Relaxed structures: Fm-3m Al(111) on Cmcm InI(010)

10 cells of Al(111) on 3 of InI(010), with [1-21] along [100]; the film is strained by +0.5% and −0.4% in the plane and +0.1% along its normal. The learned potential PET-MAD placed the film on the substrate, for up to three pairs of terminations. DFT then relaxed up to 6 Å on each side of the interface, with the rest of the substrate held and the rest of the film rigid, and the same atoms of each slab alone.

The interface (Al60I24In24), relaxed in r2SCAN+rVV10:
108
Lattice="0 4.8519 0 -14.133 0 0 0 0 50.4" pbc="T T F"
In -12.947 4.851 6.68
In -8.236 4.851 6.68
In -3.525 4.851 6.68
I -10.589 2.431 7.253
I -5.878 2.431 7.253
I -1.167 2.431 7.253
I -12.952 0 9.889
I -8.241 0 9.889
I -3.53 0 9.889
In -10.606 2.416 10.468
In -5.895 2.416 10.468
In -1.184 2.416 10.468
In -12.955 2.426 12.983
In -8.244 2.426 12.983
In -3.533 2.426 12.983
I -10.6 0 13.572
I -5.889 0 13.572
I -1.178 0 13.572
I -12.955 2.426 16.191
I -8.244 2.426 16.191
I -3.533 2.426 16.191
In -10.6 0 16.779
In -5.889 0 16.779
In -1.178 0 16.779
In -12.955 0 19.298
In -8.244 0 19.298
In -3.533 0 19.298
I -10.6 2.426 19.886
I -5.889 2.426 19.886
I -1.178 2.426 19.886
I -12.955 0 22.505
I -8.244 0 22.505
I -3.533 0 22.505
In -10.6 2.426 23.094
In -5.889 2.426 23.094
In -1.178 2.426 23.094
In -12.94 2.421 25.549
In -3.556 2.422 25.549
In -8.249 2.426 25.59
I -1.185 4.849 26.107
I -10.609 4.848 26.154
I -5.895 4.848 26.153
I -13.01 2.415 28.765
I -8.254 2.41 28.818
I -3.497 2.416 28.766
In -1.19 4.845 29.274
In -10.627 4.817 29.399
In -5.893 4.82 29.395
Al -1.191 0.049 32.245
Al -8.257 2.477 32.234
Al -12.508 0.053 32.32
Al -9.664 0.051 32.292
Al -6.85 0.051 32.291
Al -4.007 0.053 32.32
Al -13.91 2.475 32.285
Al -11.084 2.48 32.32
Al -5.43 2.48 32.32
Al -2.605 2.475 32.285
Al -12.501 1.684 34.636
Al -9.665 1.68 34.627
Al -6.85 1.68 34.627
Al -4.014 1.684 34.636
Al -1.191 1.679 34.62
Al -13.913 4.108 34.624
Al -11.085 4.111 34.632
Al -8.257 4.101 34.623
Al -5.43 4.111 34.632
Al -2.602 4.107 34.624
Al -13.911 0.875 36.934
Al -11.085 0.875 36.934
Al -8.258 0.875 36.934
Al -5.432 0.875 36.934
Al -2.605 0.875 36.934
Al -12.498 3.301 36.934
Al -9.671 3.301 36.934
Al -6.845 3.301 36.934
Al -4.018 3.301 36.934
Al -1.192 3.301 36.934
Al -12.498 0.067 39.234
Al -9.671 0.067 39.234
Al -6.845 0.067 39.234
Al -4.018 0.067 39.234
Al -1.192 0.067 39.234
Al -13.911 2.493 39.234
Al -11.085 2.493 39.234
Al -8.258 2.493 39.234
Al -5.432 2.493 39.234
Al -2.605 2.493 39.234
Al -12.497 1.685 41.529
Al -9.67 1.685 41.529
Al -6.843 1.685 41.529
Al -4.017 1.685 41.529
Al -1.19 1.685 41.529
Al -13.91 4.111 41.529
Al -11.083 4.111 41.529
Al -8.257 4.111 41.529
Al -5.43 4.111 41.529
Al -2.603 4.111 41.529
Al -13.913 0.876 43.847
Al -11.087 0.876 43.847
Al -8.26 0.876 43.847
Al -5.434 0.876 43.847
Al -2.607 0.876 43.847
Al -12.5 3.302 43.847
Al -9.674 3.302 43.847
Al -6.847 3.302 43.847
Al -4.02 3.302 43.847
Al -1.194 3.302 43.847

The strained slab of Fm-3m Al(111) alone (Al60), relaxed in r2SCAN+rVV10:
60
Lattice="0 4.8519 0 -14.133 0 0 0 0 25.6" pbc="T T F"
Al -12.5 0.059 7.037
Al -9.674 0.059 7.037
Al -6.847 0.059 7.037
Al -4.021 0.059 7.037
Al -1.194 0.059 7.037
Al -13.914 2.484 7.037
Al -11.087 2.484 7.037
Al -8.26 2.484 7.037
Al -5.434 2.484 7.037
Al -2.607 2.484 7.037
Al -12.499 1.678 9.355
Al -9.672 1.678 9.355
Al -6.846 1.678 9.355
Al -4.019 1.678 9.355
Al -1.192 1.678 9.355
Al -13.912 4.104 9.355
Al -11.086 4.104 9.355
Al -8.259 4.104 9.355
Al -5.432 4.104 9.355
Al -2.606 4.104 9.355
Al -13.915 0.875 11.651
Al -11.088 0.875 11.651
Al -8.262 0.875 11.651
Al -5.435 0.875 11.651
Al -2.608 0.875 11.651
Al -12.502 3.301 11.651
Al -9.675 3.301 11.651
Al -6.848 3.301 11.651
Al -4.022 3.301 11.651
Al -1.195 3.301 11.651
Al -12.502 0.066 13.95
Al -9.675 0.066 13.95
Al -6.848 0.066 13.95
Al -4.022 0.066 13.95
Al -1.195 0.066 13.95
Al -13.915 2.492 13.95
Al -11.088 2.492 13.95
Al -8.262 2.492 13.95
Al -5.435 2.492 13.95
Al -2.608 2.492 13.95
Al -12.5 1.685 16.245
Al -9.673 1.685 16.245
Al -6.847 1.685 16.245
Al -4.02 1.685 16.245
Al -1.194 1.685 16.245
Al -13.913 4.111 16.245
Al -11.087 4.111 16.245
Al -8.26 4.111 16.245
Al -5.434 4.111 16.245
Al -2.607 4.111 16.245
Al -13.917 0.875 18.563
Al -11.09 0.875 18.563
Al -8.264 0.875 18.563
Al -5.437 0.875 18.563
Al -2.611 0.875 18.563
Al -12.504 3.301 18.563
Al -9.677 3.301 18.563
Al -6.85 3.301 18.563
Al -4.024 3.301 18.563
Al -1.197 3.301 18.563
